Relaxed point defects in PbSrGaTaO6 (R3)

Each is one defect in a periodic cell, named by the atoms that it adds and removes. Nearby atoms may have rearranged, and its site needn't be the most stable one. Unless it was free, the lattice is the bulk crystal's, which may come from another functional.

Na in place of one Sr atom (Ga6NaO36Pb6Sr5Ta6, charge -1), loosely relaxed in r2SCAN:
60
Lattice="0 3.234 9.1197 0 9.7021 0 -8.4023 4.8511 0" pbc="T T T"
Ga -2.791 4.854 0.041
Ga -5.608 9.708 0.041
Ga 0 9.694 0.046
O -1.497 3.868 1.168
O -4.281 4.203 1.194
O -8.22 6.48 1.172
Sr -5.613 6.471 1.187
O -2.612 6.467 1.166
O -4.277 8.734 1.169
O -7.067 9.043 1.189
O -1.499 9.081 1.175
Na -8.401 11.307 1.175
O -5.387 11.319 1.17
Sr -2.797 11.321 1.195
O -7.071 13.605 1.158
Ta -8.398 8.128 2.301
Ta -2.758 8.062 2.299
Ta -5.642 12.917 2.3
O -1.316 2.28 3.444
Pb -2.82 4.841 3.422
O -4.123 7.131 3.44
Pb -5.585 9.694 3.41
O -5.769 4.843 3.456
O -0.176 4.828 3.499
O -6.927 7.41 3.456
O -1.339 7.435 3.5
O -2.983 9.694 3.452
Pb -0.006 9.721 3.475
O -6.9 11.99 3.487
O -4.124 12.272 3.456
Ga -5.603 6.465 4.591
Ga -0.002 6.472 4.582
Ga -2.798 11.315 4.587
O -4.28 5.51 5.724
Sr -8.401 8.073 5.729
O -5.42 8.087 5.733
Sr -2.792 8.091 5.725
O -7.085 10.364 5.74
O -1.471 10.355 5.714
O -4.278 10.663 5.745
O -8.214 12.946 5.737
Sr -5.602 12.94 5.731
O -2.616 12.938 5.729
O -7.083 15.506 5.739
O -1.476 5.823 5.76
Ta -2.8 4.85 6.869
Ta -5.603 9.705 6.871
Ta -0.003 9.702 6.913
O -1.324 4.196 8.023
Pb -5.613 6.459 8.033
O -2.983 6.464 8.016
O -1.351 8.743 7.973
O -6.921 8.757 8.012
O -4.13 9.039 8.027
Pb -8.397 11.326 8.018
O -5.775 11.321 8.015
Pb -2.783 11.305 8.028
O -0.176 11.351 7.98
O -4.121 13.603 8.009
O -6.911 13.882 8.002

Na in place of one Sr atom (Ga6NaO36Pb6Sr5Ta6, charge +1), loosely relaxed in r2SCAN:
60
Lattice="0 3.234 9.1197 0 9.7021 0 -8.4023 4.8511 0" pbc="T T T"
Ga -2.771 4.855 0.043
Ga -8.387 14.54 0.03
Ga -5.61 9.705 0.077
O -1.46 3.8 1.076
Na -0.029 6.377 1.113
O -6.967 13.616 1.08
O -8.129 6.491 1.177
Sr -5.572 6.473 1.157
O -2.473 6.486 1.156
O -4.274 8.707 1.205
O -1.429 9.113 1.239
Sr -2.79 11.319 1.192
O -5.28 11.368 1.227
O -7.084 9.137 1.328
O -4.113 4.335 1.459
Ta -0.036 3.21 2.258
Ta -2.67 8.065 2.257
Ta -5.725 12.918 2.328
O -1.323 2.183 3.392
Pb -2.998 4.824 3.447
O -4.017 6.851 3.363
Pb -5.564 9.647 3.411
O -6.933 11.929 3.434
O -5.885 4.843 3.468
O -0.723 4.827 3.51
O -6.955 7.514 3.532
O -3.069 9.669 3.472
O -1.339 7.521 3.579
Pb -0.039 9.72 3.571
O -4.02 12.51 3.583
Ga -5.619 6.444 4.599
Ga -0.054 6.467 4.616
Ga -2.77 11.307 4.62
O -4.147 5.369 5.515
O -7.071 10.286 5.639
Sr -8.393 8.045 5.739
O -5.312 8.054 5.716
O -1.418 10.334 5.693
Sr -2.771 8.091 5.752
O -4.246 10.693 5.804
O -8.137 12.935 5.759
Sr -5.602 12.923 5.782
O -2.497 12.926 5.775
O -7.006 15.512 5.83
O -1.441 5.885 5.892
Ta -2.759 4.826 6.915
Ta -5.605 9.682 6.862
Ta -8.387 14.531 6.951
O -6.949 8.723 7.947
O -1.362 8.711 7.94
O -3.093 6.448 8.027
Pb -5.637 6.452 8.001
Pb -0.005 6.488 7.975
O -5.826 11.296 8.024
Pb -2.797 11.272 7.971
O -0.203 11.327 8.011
O -4.16 13.582 7.969
O -1.341 4.206 8.107
O -4.163 9.045 8.091
O -6.928 13.888 8.095
